Relaxed structures from a DFT study of interstitial B at the Σ3 (111)[1-10] symmetric tilt grain boundary in CsCl-type RuAl

They can include metastable forms and reference structures, such as a clean host or a free molecule. Learned potentials proposed many of the starting structures, and made any amorphous part.

A bicrystal and its third vector (Al56BRu56), relaxed in r2SCAN:
113
Lattice="8.4373 0 0.0002 4.2186 7.3069 0.0002 0.0007 0.0004 25.1048" pbc="T T T"
Al 8.439 1.22 -0.001
Al 6.33 4.873 -0.001
Al 10.548 4.873 -0.001
Ru 2.113 0.003 1.155
Ru 6.33 0.003 1.155
Ru 4.221 3.655 1.155
Ru 8.44 3.656 1.164
Al 2.111 2.439 1.953
Al 6.333 2.439 1.953
Al 4.222 6.092 1.96
Al 8.44 6.09 1.953
Ru 4.222 1.22 2.587
Ru 8.441 1.22 2.603
Ru 6.331 4.874 2.603
Ru 10.55 4.874 2.603
Al 4.222 3.664 3.751
Al 8.441 3.656 3.773
Al 6.325 7.306 3.751
Al 10.557 7.306 3.751
Ru 2.107 2.442 4.479
Ru 6.338 2.442 4.479
Ru 4.222 6.092 4.486
Ru 8.441 6.085 4.479
Al 4.222 1.221 5.26
Al 8.441 1.222 5.376
Al 6.333 4.873 5.376
Al 10.548 4.873 5.377
Ru 2.112 0.002 6.243
Ru 6.332 0.002 6.242
Ru 4.222 3.657 6.242
Ru 8.441 3.656 6.291
Al 2.093 2.45 7.106
Al 6.351 2.45 7.106
Al 4.222 6.092 7.121
Al 8.441 6.069 7.106
Ru 4.222 1.221 7.871
Ru 8.441 1.226 8.049
Ru 6.336 4.871 8.049
Ru 10.545 4.871 8.049
Al 4.222 3.669 8.709
Al 6.32 7.303 8.709
Al 10.561 7.303 8.709
Al 8.441 3.656 8.845
B 4.223 1.221 9.808
Ru 2.324 2.316 9.924
Ru 6.12 2.316 9.923
Ru 8.44 6.336 9.924
Ru 4.221 6.091 10.095
Al 8.44 1.354 10.541
Al 6.447 4.806 10.541
Al 10.433 4.806 10.542
Ru 4.222 3.784 11.309
Ru 6.219 7.244 11.309
Ru 10.661 7.245 11.309
Ru 8.44 3.656 11.474
Al 4.22 1.219 11.962
Al 1.989 2.508 12.627
Al 6.452 2.508 12.626
Al 8.439 5.95 12.627
Al 4.22 6.09 12.771
Ru 2.182 0.043 13.654
Ru 6.258 0.043 13.655
Ru 4.22 3.572 13.655
Ru 8.439 3.655 13.89
Al 8.439 1.152 14.576
Al 6.271 4.907 14.576
Al 10.606 4.906 14.576
Al 4.22 1.219 14.688
Ru 2.069 2.461 15.284
Ru 6.371 2.461 15.283
Ru 8.439 6.042 15.284
Ru 4.22 6.09 15.328
Al 2.119 0.006 16.303
Al 6.321 0.006 16.303
Al 4.22 3.645 16.303
Al 8.439 3.655 16.432
Ru 4.22 1.219 17.145
Ru 8.439 1.207 17.132
Ru 6.319 4.879 17.132
Ru 10.558 4.879 17.132
Al 2.106 2.44 17.983
Al 6.334 2.44 17.982
Al 4.22 6.09 17.999
Al 8.439 6.085 17.983
Ru 2.111 0.002 18.845
Ru 6.329 0.002 18.845
Ru 4.22 3.654 18.845
Ru 8.439 3.655 18.889
Al 4.22 1.219 19.75
Al 8.439 1.215 19.749
Al 6.326 4.875 19.749
Al 10.551 4.875 19.749
Ru 2.11 2.437 20.614
Ru 6.33 2.437 20.614
Ru 4.22 6.09 20.62
Ru 8.439 6.09 20.615
Al 2.112 0.002 21.342
Al 6.328 0.002 21.342
Al 4.22 3.653 21.342
Al 8.439 3.655 21.365
Ru 4.22 1.219 22.482
Ru 8.439 1.22 22.492
Ru 6.33 4.872 22.492
Ru 10.548 4.872 22.492
Al 2.112 2.437 23.143
Al 6.329 2.437 23.143
Al 4.22 6.091 23.15
Al 8.439 6.092 23.143
Ru 2.11 0.001 23.94
Ru 6.331 0.001 23.94
Ru 4.221 3.657 23.94
Ru 8.439 3.655 23.947
Al 4.221 1.22 25.087
